Relaxed structures: Fm-3m TiN(100) on Pnma GaO2H(100)

3 cells of TiN(100) on 2 of GaO2H(100), with [011] along [010]; the film is strained by −0.2% and −0.8% in the plane and +0.4% along its normal. The learned potential PET-MAD placed the film on the substrate, for up to three pairs of terminations. DFT then relaxed up to 6 Å on each side of the interface, with the rest of the substrate held and the rest of the film rigid, and the same atoms of each slab alone.

The interface (16 Ga, 16 H, 18 N, 32 O and 18 Ti atoms), relaxed in r2SCAN+rVV10:
100
Lattice="2.968 0 0 0 8.9584 0 0 0 44.8" pbc="T T F"
O 0.743 0.598 6.72
O 0.743 5.077 6.72
H 0.743 1.562 6.887
H 0.743 6.041 6.887
Ga 2.225 4.251 7.713
Ga 2.225 8.73 7.713
O 0.741 3.043 8.094
O 0.741 7.522 8.094
O 2.224 0.855 9.27
O 2.224 5.334 9.27
Ga 0.74 1.997 9.713
Ga 0.74 6.477 9.713
H 2.225 4.064 10.246
H 2.225 8.543 10.246
O 2.227 3.116 10.572
O 2.227 7.595 10.572
O 0.742 1.352 11.674
O 0.742 5.831 11.674
H 0.742 0.406 12.021
H 0.742 4.886 12.021
Ga 2.226 2.479 12.524
Ga 2.226 6.959 12.524
O 0.742 3.614 13.015
O 0.742 8.094 13.015
O 2.226 1.375 14.118
O 2.226 5.854 14.118
Ga 0.742 0.24 14.609
Ga 0.742 4.719 14.609
H 2.226 2.646 15.112
H 2.226 7.125 15.112
O 2.226 3.592 15.459
O 2.226 8.071 15.459
O 0.742 0.887 16.556
O 0.742 5.367 16.556
H 0.742 1.833 16.903
H 0.742 6.313 16.903
Ga 2.226 4.239 17.405
Ga 2.226 8.719 17.405
O 0.742 3.105 17.896
O 0.742 7.584 17.896
O 2.226 0.865 19
O 2.226 5.344 19
Ga 0.742 2 19.491
Ga 0.742 6.479 19.491
H 2.226 4.073 19.994
H 2.226 8.552 19.994
O 2.226 3.127 20.341
O 2.226 7.606 20.341
O 0.742 5.851 21.418
O 0.742 1.353 21.478
H 0.742 4.903 21.713
H 0.742 0.409 21.832
Ga 2.226 7.014 22.252
Ga 2.226 2.426 22.363
O 0.742 3.585 22.794
O 0.742 8.115 22.784
O 2.226 5.91 23.818
O 2.225 1.373 24.036
Ga 0.742 4.764 24.254
Ga 0.741 0.175 24.451
H 2.224 7.144 24.794
H 2.226 2.988 25.188
O 2.226 3.968 25.289
O 2.225 8.031 25.262
N 0.741 6.015 27.311
N 0.741 0.086 27.419
Ti 2.225 7.549 27.442
N 0.741 3.018 27.471
Ti 2.225 4.501 27.492
Ti 2.225 1.547 27.591
N 2.225 1.545 29.542
N 2.225 4.548 29.515
Ti 0.741 6.038 29.522
N 2.225 7.512 29.496
Ti 0.741 0.027 29.579
Ti 0.741 3.061 29.595
Ti 2.225 1.552 31.643
Ti 2.225 4.533 31.623
Ti 2.225 7.524 31.617
N 0.741 0.054 31.672
N 0.741 3.045 31.682
N 0.741 6.03 31.654
N 2.227 1.55 33.739
N 2.227 4.536 33.739
N 2.227 7.522 33.739
Ti 0.741 0.058 33.77
Ti 0.741 3.044 33.77
Ti 0.741 6.03 33.77
N 0.743 0.057 35.873
Ti 2.225 1.549 35.853
N 0.743 3.043 35.873
Ti 2.225 4.535 35.853
N 0.743 6.029 35.873
Ti 2.225 7.522 35.853
Ti 0.743 0.056 37.86
Ti 0.743 3.042 37.86
Ti 0.743 6.028 37.86
N 2.228 1.551 38.048
N 2.228 4.537 38.048
N 2.228 7.523 38.048

The strained slab of Fm-3m TiN(100) alone (18 N and 18 Ti atoms), relaxed in r2SCAN+rVV10:
36
Lattice="2.968 0 0 0 8.9584 0 0 0 24" pbc="T T F"
N 0.742 0.073 6.679
N 0.742 3.059 6.679
N 0.742 6.045 6.679
Ti 2.226 1.566 6.853
Ti 2.226 4.552 6.853
Ti 2.226 7.539 6.853
N 2.226 1.566 8.824
N 2.226 4.553 8.824
N 2.226 7.539 8.824
Ti 0.742 0.073 8.887
Ti 0.742 3.059 8.887
Ti 0.742 6.046 8.887
Ti 2.227 1.566 10.93
Ti 2.227 4.553 10.93
Ti 2.227 7.539 10.93
N 0.742 0.073 10.979
N 0.742 3.059 10.979
N 0.742 6.046 10.979
N 2.228 1.566 13.045
N 2.228 4.552 13.045
N 2.228 7.538 13.045
Ti 0.742 0.074 13.075
Ti 0.742 3.06 13.075
Ti 0.742 6.046 13.075
N 0.744 0.072 15.179
Ti 2.226 1.565 15.159
N 0.744 3.058 15.179
Ti 2.226 4.551 15.159
N 0.744 6.045 15.179
Ti 2.226 7.537 15.159
Ti 0.744 0.072 17.165
Ti 0.744 3.058 17.165
Ti 0.744 6.044 17.165
N 2.229 1.567 17.353
N 2.229 4.553 17.353
N 2.229 7.539 17.353
